Relaxed surfaces of B30PAs4Si4 (P-1)

Miller indices refer to the conventional cell with roughly a = 5.3 Å, b = 5.2 Å, c = 30.9 Å, alpha = 86.9°, beta = 86.9°, gamma = 70.9°. A slab's termination, or an adsorbate's site, needn't be the most stable one. Unless it was free, the lattice is the bulk crystal's, which may come from another functional.

A (001) slab (8 As, 60 B, 2 P and 8 Si atoms), relaxed in r2SCAN+rVV10 with the first 52 atoms held:
78
Lattice="5.2525 0 0 1.7371 4.9953 0 0 0 42.5484" pbc="T T F"
B 0.861 0.616 11.307
B 6.396 4.57 11.492
P 3.501 2.498 11.838
P 1.84 1.317 12.786
B 5.933 4.24 13.132
B 4.48 3.199 13.317
B 6.065 2.6 13.8
B 4.429 4.901 13.799
B 4.182 0.387 14.642
B 1.748 3.855 14.637
B 4.601 2.09 14.704
B 3.474 3.678 14.697
B 6.081 2.633 15.548
B 4.438 4.886 15.547
B 4.509 3.231 16.119
B 6.006 4.287 16.092
As 1.77 1.265 16.7
Si 5.066 0.313 17.675
Si 3.722 2.207 17.684
Si 3.286 2.804 19.866
Si 1.94 4.696 19.883
As 5.238 3.742 20.858
B 2.501 1.778 21.428
B 1 0.719 21.468
B 2.572 0.126 22.006
B 0.931 2.374 22.007
B 3.535 1.342 22.85
B 2.42 2.913 22.845
B 5.259 1.153 22.924
B 2.828 4.618 22.919
B 2.572 0.136 23.746
B 0.968 2.39 23.746
B 2.521 1.802 24.224
B 1.074 0.765 24.444
As 5.243 3.745 24.825
As 3.484 2.492 25.813
B 0.675 0.478 26.151
B 6.213 4.441 26.417
B 4.438 1.109 26.873
B 2.512 3.857 26.876
B 1.764 0.1 27.66
B 0.678 1.642 27.659
B 6.311 3.353 27.816
B 5.226 4.895 27.815
B 4.478 1.138 28.598
B 2.551 3.886 28.602
B 0.777 0.554 29.058
B 6.314 4.517 29.324
As 3.505 2.503 29.662
As 1.747 1.25 30.65
B 5.915 4.23 31.03
B 4.468 3.194 31.251
Si 5.425 3.842 6.688
Si 1.479 1.97 7.229
As 3.66 2.607 7.881
B 0.81 0.591 8.515
B 6.314 4.489 8.513
B 4.495 1.177 9.067
B 2.658 3.929 9.07
B 1.867 0.138 9.93
B 0.734 1.727 9.929
B 6.415 3.43 9.983
B 5.327 4.946 9.976
B 4.518 1.212 10.817
B 2.649 3.909 10.824
B 6.023 2.606 31.729
B 4.407 4.856 31.737
B 4.158 0.377 32.541
B 1.733 3.846 32.541
B 4.576 2.085 32.629
B 3.455 3.644 32.638
B 6.083 2.628 33.473
B 4.405 4.866 33.482
B 5.974 4.288 33.99
B 4.482 3.176 34.073
As 1.854 1.318 34.661
Si 4.92 0.678 35.285
Si 3.614 2.525 35.902

A (001) slab (8 As, 60 B, 2 P and 8 Si atoms), relaxed in r2SCAN+rVV10:
78
Lattice="5.2525 0 0 1.7371 4.9953 0 0 0 43.7833" pbc="T T F"
P 1.756 1.256 6.738
B 4.566 3.262 7.542
B 5.937 4.246 7.544
B 6.116 2.542 7.917
B 4.387 4.966 7.917
B 4.164 0.419 8.846
B 4.601 2.093 8.844
B 3.478 3.675 8.839
B 1.771 3.833 8.841
B 6.084 2.612 9.71
B 4.417 4.895 9.71
B 4.512 3.233 10.261
B 5.99 4.275 10.266
As 1.754 1.254 10.88
Si 5.045 0.306 11.841
Si 3.716 2.207 11.826
Si 3.287 2.806 14.014
Si 1.934 4.695 14.043
As 5.235 3.74 15.015
B 0.999 0.719 15.623
B 2.5 1.778 15.58
B 2.571 0.126 16.161
B 0.93 2.373 16.162
B 3.534 1.342 17.003
B 2.42 2.913 16.998
B 5.259 1.152 17.079
B 2.828 4.618 17.073
B 2.572 0.137 17.9
B 0.968 2.39 17.9
B 2.521 1.802 18.377
B 1.074 0.765 18.599
As 5.243 3.746 18.979
As 3.484 2.492 19.967
B 0.676 0.479 20.305
B 6.213 4.441 20.571
B 4.438 1.109 21.027
B 2.512 3.857 21.031
B 1.764 0.1 21.814
B 0.678 1.642 21.814
B 6.311 3.353 21.97
B 5.226 4.895 21.969
B 4.478 1.138 22.753
B 2.551 3.886 22.756
B 0.777 0.554 23.213
B 6.314 4.517 23.478
As 3.505 2.503 23.817
As 1.747 1.25 24.805
B 5.915 4.23 25.184
B 4.468 3.193 25.406
B 6.021 2.605 25.883
B 4.418 4.859 25.884
B 4.162 0.377 26.71
B 1.731 3.843 26.704
B 4.57 2.083 26.785
B 3.455 3.653 26.78
B 6.06 2.623 27.621
B 4.419 4.87 27.623
B 4.489 3.218 28.204
B 5.99 4.276 28.16
As 1.754 1.255 28.769
Si 5.055 0.301 29.74
Si 3.703 2.189 29.769
Si 1.945 4.689 31.942
Si 3.274 2.788 31.957
As 5.236 3.741 32.903
B 1 0.721 33.518
B 2.478 1.763 33.522
B 2.572 0.1 34.073
B 0.906 2.384 34.073
B 5.218 1.163 34.942
B 3.511 1.32 34.945
B 2.388 2.902 34.939
B 2.825 4.576 34.937
B 2.602 0.029 35.866
B 0.874 2.453 35.866
B 1.053 0.75 36.24
B 2.423 1.733 36.241
P 5.233 3.739 37.046
